Relaxed surfaces of CuTaWO6 (P-421m)

Miller indices refer to the conventional cell with roughly a = 4.7 Å, c = 9.5 Å. A slab's termination, or an adsorbate's site, needn't be the most stable one. Unless it was free, the lattice is the bulk crystal's, which may come from another functional.

A (001) slab with H2O added as an adsorbate (4 Cu, 2 H, 25 O, 4 Ta and 4 W atoms), relaxed in r2SCAN+U with the first 12 atoms held:
39
Lattice="4.6701 4.6701 0 -4.6701 4.6701 0 0 0 22.6244" pbc="T T F"
Cu -2.34 4.672 6.294
Cu 2.33 4.669 6.294
O 0.981 1.352 6.399
O -0.99 3.321 6.399
O 0.981 6.021 6.399
O -0.989 7.99 6.399
W -0.004 2.337 7.485
W -0.005 7.005 7.485
O -3.366 3.645 7.98
O 1.304 3.646 7.98
O -1.314 5.696 7.98
O 3.357 5.697 7.98
O 0.918 1.418 9.318
O -0.924 3.253 9.318
Ta -2.333 4.663 9.26
Ta 2.328 4.675 9.261
O 0.914 6.09 9.304
O -0.926 7.923 9.305
O -3.254 3.754 10.824
O 1.407 3.754 10.81
O -1.422 5.582 10.826
O 3.252 5.594 10.808
Ta 0.007 2.325 10.88
Ta -0.01 7.009 10.858
O 1.008 5.985 12.141
O -1.028 8.025 12.141
O 1.026 1.302 12.16
O -1.021 3.357 12.167
W -2.323 4.647 12.629
W 2.324 4.669 12.633
O -3.32 3.674 13.726
O 1.35 3.698 13.722
O 3.289 5.66 13.718
O -1.374 5.655 13.756
Cu 0.005 6.988 13.809
Cu 0.123 2.196 13.949
H -2.627 5.98 15.332
O 1.139 1.367 15.678
H -3.811 5.117 15.753

A (001) slab with H2O added as an adsorbate (4 Cu, 2 H, 25 O, 4 Ta and 4 W atoms), relaxed in r2SCAN+U with the first 12 atoms held:
39
Lattice="4.6701 4.6701 0 -4.6701 4.6701 0 0 0 22.6244" pbc="T T F"
Cu -2.34 4.672 6.294
Cu 2.33 4.669 6.294
O 0.981 1.352 6.399
O -0.99 3.321 6.399
O 0.981 6.021 6.399
O -0.989 7.99 6.399
W -0.004 2.337 7.485
W -0.005 7.005 7.485
O -3.366 3.645 7.98
O 1.304 3.646 7.98
O -1.314 5.696 7.98
O 3.357 5.697 7.98
O 0.917 1.415 9.315
O -0.923 3.254 9.318
Ta -2.336 4.667 9.261
Ta 2.329 4.675 9.26
O 0.913 6.089 9.302
O -0.925 7.926 9.303
O 1.406 3.75 10.806
O -3.256 3.753 10.823
O -1.422 5.587 10.822
O 3.252 5.595 10.805
Ta 0.004 2.329 10.879
Ta -0.01 7.009 10.856
O 1.013 5.988 12.136
O -1.027 8.027 12.143
O 1.027 1.303 12.159
O -1.025 3.356 12.164
W -2.324 4.648 12.63
W 2.328 4.671 12.634
O -3.323 3.684 13.736
O 1.34 3.714 13.723
O -1.363 5.649 13.746
O 3.288 5.658 13.725
Cu 0.01 6.985 13.792
Cu 0.131 2.194 13.935
H -2.634 6.04 15.402
H -3.761 5.042 15.585
O 1.105 1.314 15.664

A (001) slab with NH3 added as an adsorbate (4 Cu, 3 H, 1 N, 24 O, 4 Ta and 4 W atoms), relaxed in r2SCAN+U with the first 12 atoms held:
40
Lattice="4.6701 4.6701 0 -4.6701 4.6701 0 0 0 22.6244" pbc="T T F"
Cu -2.34 4.672 6.294
Cu 2.33 4.669 6.294
O 0.981 1.352 6.399
O -0.99 3.321 6.399
O 0.981 6.021 6.399
O -0.989 7.99 6.399
W -0.004 2.337 7.485
W -0.005 7.005 7.485
O -3.366 3.645 7.98
O 1.304 3.646 7.98
O -1.314 5.696 7.98
O 3.357 5.697 7.98
O 0.917 1.418 9.303
O -0.923 3.253 9.303
Ta -2.336 4.666 9.258
Ta 2.326 4.676 9.262
O 0.914 6.088 9.322
O -0.927 7.925 9.319
O -3.264 3.749 10.804
O 1.419 3.756 10.828
O -1.419 5.592 10.809
O 3.246 5.584 10.827
Ta 0.002 2.328 10.855
Ta -0.012 7.018 10.885
O 1.017 1.318 12.147
O -1.013 3.357 12.129
O 1.01 5.985 12.163
O -1.036 8.037 12.174
W -2.327 4.677 12.626
W 2.303 4.692 12.633
O -3.283 3.673 13.704
O 1.336 3.694 13.747
O -1.347 5.631 13.724
O 3.296 5.668 13.736
Cu -0.028 2.351 13.8
Cu -0.227 7.25 14.017
H 2.603 3.405 15.52
N -1.073 8.011 15.728
H 3.926 4.285 15.896
H -0.956 7.472 16.577

A (001) slab with NH3 added as an adsorbate (4 Cu, 3 H, 1 N, 24 O, 4 Ta and 4 W atoms), relaxed in r2SCAN+U with the first 12 atoms held:
40
Lattice="4.6701 4.6701 0 -4.6701 4.6701 0 0 0 22.6244" pbc="T T F"
Cu -2.34 4.672 6.294
Cu 2.33 4.669 6.294
O 0.981 1.352 6.399
O -0.99 3.321 6.399
O 0.981 6.021 6.399
O -0.989 7.99 6.399
W -0.004 2.337 7.485
W -0.005 7.005 7.485
O -3.366 3.645 7.98
O 1.304 3.646 7.98
O -1.314 5.696 7.98
O 3.357 5.697 7.98
O 0.917 1.421 9.321
O -0.923 3.263 9.323
Ta -2.349 4.683 9.261
Ta 2.341 4.663 9.251
O 0.913 6.082 9.299
O -0.923 7.919 9.3
O -3.259 3.748 10.828
O 1.414 3.753 10.814
O -1.427 5.59 10.829
O 3.255 5.598 10.785
Ta 0.013 6.993 10.843
Ta -0.037 2.34 10.913
O 1.004 5.966 12.138
O -1.018 8.014 12.129
O 1.008 1.309 12.154
O -1.043 3.369 12.173
W 2.295 4.608 12.603
W -2.357 4.697 12.628
O -3.312 3.696 13.739
O 1.371 3.661 13.704
O 3.243 5.596 13.722
O -1.364 5.666 13.753
Cu -0.003 7.024 13.781
Cu -0.89 2.321 14.702
H -0.859 4.608 15.372
H 0.576 3.9 15.678
N -0.427 3.783 15.798
H -0.66 3.753 16.782

A (001) slab with NH3 added as an adsorbate (4 Cu, 3 H, 1 N, 24 O, 4 Ta and 4 W atoms), relaxed in r2SCAN+U with the first 12 atoms held:
40
Lattice="4.6701 4.6701 0 -4.6701 4.6701 0 0 0 22.6244" pbc="T T F"
Cu -2.34 4.672 6.294
Cu 2.33 4.669 6.294
O 0.981 1.352 6.399
O -0.99 3.321 6.399
O 0.981 6.021 6.399
O -0.989 7.99 6.399
W -0.004 2.337 7.485
W -0.005 7.005 7.485
O -3.366 3.645 7.98
O 1.304 3.646 7.98
O -1.314 5.696 7.98
O 3.357 5.697 7.98
O 0.916 1.417 9.301
O -0.922 3.254 9.301
Ta -2.336 4.667 9.258
Ta 2.327 4.676 9.262
O 0.914 6.087 9.321
O -0.926 7.927 9.317
O -3.264 3.75 10.803
O 1.418 3.753 10.826
O -1.419 5.595 10.803
O 3.249 5.584 10.827
Ta 0.002 2.331 10.853
Ta -0.014 7.016 10.885
O 1.015 1.318 12.149
O -1.02 3.354 12.125
O 1.014 5.988 12.159
O -1.036 8.037 12.174
W -2.338 4.671 12.627
W 2.307 4.697 12.633
O -3.285 3.673 13.713
O 1.332 3.706 13.745
O -1.338 5.619 13.713
O 3.3 5.67 13.74
Cu -0.031 2.363 13.786
Cu -0.25 7.256 14.019
H 2.589 3.373 15.566
N -1.076 8.051 15.722
H 3.872 4.354 15.793
H -0.879 7.591 16.601

A (001) slab (4 Cu, 24 O, 4 Ta and 4 W atoms), relaxed in r2SCAN+U with the first 12 atoms held:
36
Lattice="4.6701 4.6701 0 -4.6701 4.6701 0 0 0 22.6244" pbc="T T F"
Cu -2.34 4.672 6.294
Cu 2.33 4.669 6.294
O 0.981 1.352 6.399
O -0.99 3.321 6.399
O 0.981 6.021 6.399
O -0.989 7.99 6.399
W -0.004 2.337 7.485
W -0.005 7.005 7.485
O -3.366 3.645 7.98
O 1.304 3.646 7.98
O -1.314 5.696 7.98
O 3.357 5.697 7.98
O 0.915 1.418 9.308
O -0.924 3.255 9.308
Ta -2.34 4.67 9.262
Ta 2.33 4.674 9.262
O 0.914 6.088 9.308
O -0.924 7.925 9.308
O -3.26 3.752 10.815
O 1.41 3.752 10.815
O -1.42 5.591 10.815
O 3.251 5.591 10.815
Ta -0.002 2.335 10.862
Ta -0.007 7.008 10.863
O 1.021 1.311 12.148
O -1.03 3.361 12.145
O 1.02 5.982 12.147
O -1.032 8.032 12.146
W -2.339 4.67 12.643
W 2.329 4.673 12.643
O -3.322 3.688 13.731
O 1.346 3.69 13.731
O -1.356 5.652 13.73
O 3.313 5.655 13.731
Cu -0.004 2.336 13.818
Cu -0.004 7.006 13.818
